Relaxed structures from a DFT study of these cases:
- the reaction Ca* + HCOOH(g) → Ca(HCOO)* + H* (on O) at a top Ca atom (originally bonded to 5 O) on bare CaO(100)
- a top Ca atom (originally bonded to 5 O) carrying 1 HCOO (the surface has 1 H on its O atoms) on bare CaO(100)

They can include metastable forms and reference structures, such as a clean host or a free molecule. Learned potentials proposed many of the starting structures, and made any amorphous part.

A slab (CCa48H2O50), relaxed in r2SCAN+rVV10 with the first 24 atoms held:
101
Lattice="12.1866 0 0 4.6871 11.2492 0 0 0 27.5" pbc="T T F"
O 0 0.001 6.023
Ca 9.844 0.47 6
O 7.499 0.938 6.024
Ca 5.157 1.407 6
O 2.812 1.876 6.024
Ca 12.656 2.345 6
O 10.311 2.813 6.023
Ca 7.969 3.282 6
O 5.623 3.75 6.023
Ca 3.282 4.218 6.001
O 13.123 4.688 6.023
Ca 10.781 5.157 6.001
O 8.436 5.625 6.024
Ca 6.093 6.094 6
O 3.749 6.563 6.024
Ca 13.593 7.032 6
O 11.249 7.5 6.023
Ca 8.906 7.969 6
O 6.562 8.437 6.024
Ca 4.219 8.906 6.001
O 14.061 9.375 6.024
Ca 11.718 9.844 6
O 9.374 10.313 6.023
Ca 7.031 10.781 6
O 9.841 0.472 8.347
O 12.654 2.344 8.349
O 3.284 4.218 8.349
O 10.778 5.155 8.345
O 6.094 6.091 8.347
O 13.592 7.032 8.346
O 8.905 7.968 8.348
O 4.219 8.907 8.346
O 11.717 9.846 8.349
O 7.031 10.782 8.347
Ca -0.001 0.001 8.362
Ca 7.5 0.936 8.366
O 5.159 1.41 8.352
Ca 2.813 1.875 8.363
Ca 10.315 2.814 8.366
O 7.968 3.28 8.37
Ca 5.624 3.752 8.366
Ca 13.119 4.689 8.363
Ca 8.439 5.628 8.367
Ca 3.752 6.563 8.363
Ca 11.248 7.496 8.363
Ca 6.562 8.436 8.362
Ca 14.062 9.376 8.362
Ca 9.373 10.313 8.363
Ca 7.984 3.293 10.744
Ca 3.271 4.223 10.742
Ca 13.589 7.03 10.745
Ca 4.218 8.906 10.743
Ca 11.715 9.831 10.741
Ca 7.03 10.78 10.748
O 0.002 0.001 10.765
Ca 9.846 0.48 10.762
O 7.499 0.947 10.789
Ca 5.157 1.409 10.76
O 2.815 1.877 10.766
Ca 12.653 2.346 10.751
O 10.301 2.813 10.783
O 5.634 3.747 10.79
O 13.129 4.686 10.761
Ca 10.767 5.15 10.773
O 8.432 5.613 10.778
Ca 6.105 6.094 10.762
O 3.746 6.563 10.761
O 11.249 7.504 10.762
Ca 8.905 7.962 10.753
O 6.561 8.441 10.764
O 14.06 9.374 10.761
O 9.376 10.315 10.765
O 9.837 0.457 13.074
Ca 7.487 0.831 13.12
O 5.163 1.413 13.1
Ca 2.802 1.863 13.118
O 12.682 2.335 13.085
O 7.889 3.251 13.132
Ca 5.523 3.785 13.124
O 3.27 4.224 13.084
Ca 13.131 4.705 13.115
O 10.807 5.166 13.063
O 6.072 6.1 13.074
Ca 3.746 6.581 13.112
O 13.598 7.037 13.083
Ca 11.261 7.497 13.121
O 8.906 7.999 13.076
Ca 6.549 8.443 13.121
O 4.218 8.909 13.082
Ca 14.074 9.366 13.112
O 11.716 9.833 13.084
Ca 9.357 10.305 13.118
O 7.026 10.779 13.085
Ca 4.688 11.234 13.118
Ca 10.436 2.791 13.233
Ca 8.455 5.741 13.253
H 8.192 3.284 14.06
O 9.492 3.104 15.409
O 8.505 5.11 15.537
C 9.167 4.164 16.014
H 9.492 4.248 17.07

A slab (CCa48H2O50), relaxed in r2SCAN+rVV10 with the first 24 atoms held:
101
Lattice="12.1866 0 0 4.6871 11.2492 0 0 0 27.5" pbc="T T F"
O 0 0.001 6.023
Ca 9.844 0.47 6
O 7.499 0.938 6.024
Ca 5.157 1.407 6
O 2.812 1.876 6.024
Ca 12.656 2.345 6
O 10.311 2.813 6.023
Ca 7.969 3.282 6
O 5.623 3.75 6.023
Ca 3.282 4.218 6.001
O 13.123 4.688 6.023
Ca 10.781 5.157 6.001
O 8.436 5.625 6.024
Ca 6.093 6.094 6
O 3.749 6.563 6.024
Ca 13.593 7.032 6
O 11.249 7.5 6.023
Ca 8.906 7.969 6
O 6.562 8.437 6.024
Ca 4.219 8.906 6.001
O 14.061 9.375 6.024
Ca 11.718 9.844 6
O 9.374 10.313 6.023
Ca 7.031 10.781 6
O 9.841 0.471 8.347
O 12.654 2.344 8.348
O 3.283 4.218 8.349
O 10.778 5.156 8.345
O 6.095 6.091 8.348
O 13.593 7.031 8.346
O 8.905 7.969 8.35
O 4.22 8.906 8.346
O 11.717 9.847 8.349
O 7.031 10.781 8.347
Ca 12.186 0.001 8.363
Ca 7.501 0.937 8.366
O 5.159 1.409 8.352
Ca 2.812 1.875 8.364
Ca 10.315 2.814 8.366
O 7.967 3.281 8.37
Ca 5.623 3.751 8.366
Ca 13.119 4.689 8.363
Ca 8.439 5.628 8.367
Ca 3.751 6.563 8.362
Ca 11.249 7.496 8.363
Ca 6.562 8.437 8.362
Ca 14.063 9.376 8.363
Ca 9.374 10.313 8.363
Ca 7.985 3.292 10.744
Ca 3.268 4.221 10.742
Ca 13.59 7.029 10.745
Ca 4.218 8.906 10.743
Ca 11.717 9.833 10.741
Ca 7.029 10.781 10.748
O 0.002 0 10.764
Ca 9.848 0.481 10.763
O 7.5 0.949 10.79
Ca 5.158 1.408 10.76
O 2.815 1.875 10.765
Ca 12.649 2.346 10.753
O 10.298 2.813 10.778
O 5.632 3.747 10.789
O 13.127 4.686 10.762
Ca 10.768 5.147 10.773
O 8.433 5.616 10.784
Ca 6.104 6.093 10.762
O 3.748 6.562 10.761
O 11.25 7.506 10.761
Ca 8.907 7.966 10.751
O 6.563 8.44 10.765
O 14.06 9.372 10.761
O 9.376 10.314 10.766
O 9.839 0.448 13.074
Ca 7.492 0.831 13.124
O 5.163 1.412 13.1
Ca 2.799 1.863 13.117
O 12.684 2.333 13.077
O 7.909 3.221 13.132
Ca 5.52 3.78 13.12
O 3.27 4.222 13.083
Ca 13.125 4.7 13.121
O 10.799 5.177 13.063
O 6.08 6.094 13.075
Ca 3.746 6.578 13.112
O 13.6 7.035 13.083
Ca 11.268 7.501 13.116
O 8.907 7.997 13.084
Ca 6.547 8.445 13.118
O 4.221 8.905 13.082
Ca 14.077 9.365 13.112
O 11.717 9.832 13.085
Ca 9.359 10.307 13.118
O 7.028 10.777 13.085
Ca 4.687 11.236 13.12
Ca 8.464 5.749 13.233
Ca 10.426 2.785 13.254
H 8.056 3.488 14.061
O 8.39 4.756 15.409
O 9.862 3.074 15.538
C 9.243 4.048 16.015
H 9.444 4.314 17.072
